Relaxed point defects in HfTa2C2 (Immm)

Each is one defect in a periodic cell, named by the atoms that it adds and removes. Nearby atoms may have rearranged, and its site needn't be the most stable one. Unless it was free, the lattice is the bulk crystal's, which may come from another functional.

One C vacancy (C29Hf15Ta30), relaxed in r2SCAN:
74
Lattice="0 0 -9.8255 -8.0288 -6.505 4.9127 -8.0288 6.505 -4.9127" pbc="T T T"
Ta -6.423 4.36 -12.965
Ta -9.619 4.344 -12.946
C -8.026 4.344 -11.473
Hf -9.627 0 -9.824
Hf -3.219 0 -9.824
Hf -9.629 4.345 -9.831
Hf -6.423 4.343 -9.834
C -11.222 0 -8.189
C -8.024 0 -8.186
C -4.822 0 -8.186
C -1.625 0 -8.189
C -8.025 4.336 -8.175
Ta -11.256 -2.161 -8.033
Ta -8.024 -2.173 -8.023
Ta -4.822 -2.173 -8.023
Ta -11.256 2.161 -8.033
Ta -8.024 2.173 -8.023
Ta -4.822 2.173 -8.023
Ta -12.798 0 -6.672
Ta -9.634 0 -6.716
Ta -6.423 0 -6.715
Ta -3.212 0 -6.716
Ta -0.048 0 -6.672
Ta -9.637 4.333 -6.71
Ta -6.423 4.346 -6.686
C -12.849 -2.161 -6.561
C -9.635 -2.169 -6.562
C -6.423 -2.169 -6.557
C -3.211 -2.169 -6.562
C -12.849 2.161 -6.561
C -9.635 2.169 -6.562
C -6.423 2.169 -6.557
C -3.211 2.169 -6.562
Hf -11.246 -2.16 -4.918
Hf -8.036 -2.144 -4.918
Hf -4.81 -2.144 -4.918
Hf -8.036 2.144 -4.918
Hf -4.81 2.144 -4.918
Hf -11.246 2.16 -4.918
C -12.85 -2.169 -3.262
C -9.637 -2.169 -3.272
C -6.423 -2.198 -3.271
C -3.209 -2.169 -3.272
C -12.85 2.169 -3.262
C -9.637 2.169 -3.272
C -6.423 2.198 -3.271
C -3.209 2.169 -3.272
Ta -6.423 -4.36 -3.14
Ta -9.619 -4.344 -3.12
Ta -16.055 0 -3.106
Ta -12.848 0 -3.106
Ta -9.637 0 -3.101
Ta -6.423 0 -3.115
Ta -3.209 0 -3.101
Ta -11.238 -2.172 -1.797
Ta -8.02 -2.181 -1.81
Ta -4.826 -2.181 -1.81
Ta -11.238 2.172 -1.797
Ta -8.02 2.181 -1.81
Ta -4.826 2.181 -1.81
C -8.026 -4.344 -1.648
C -14.452 0 -1.631
C -11.233 0 -1.631
C -8.028 0 -1.642
C -4.818 0 -1.642
C -1.613 0 -1.631
Hf -9.629 -4.345 -0.005
Hf -6.423 -4.343 -0.009
Hf -12.814 0 -0.011
Hf -6.423 0 -0.008
Hf -0.032 0 -0.011
C -8.025 -4.336 1.651
Ta -9.637 -4.333 3.116
Ta -6.423 -4.346 3.14
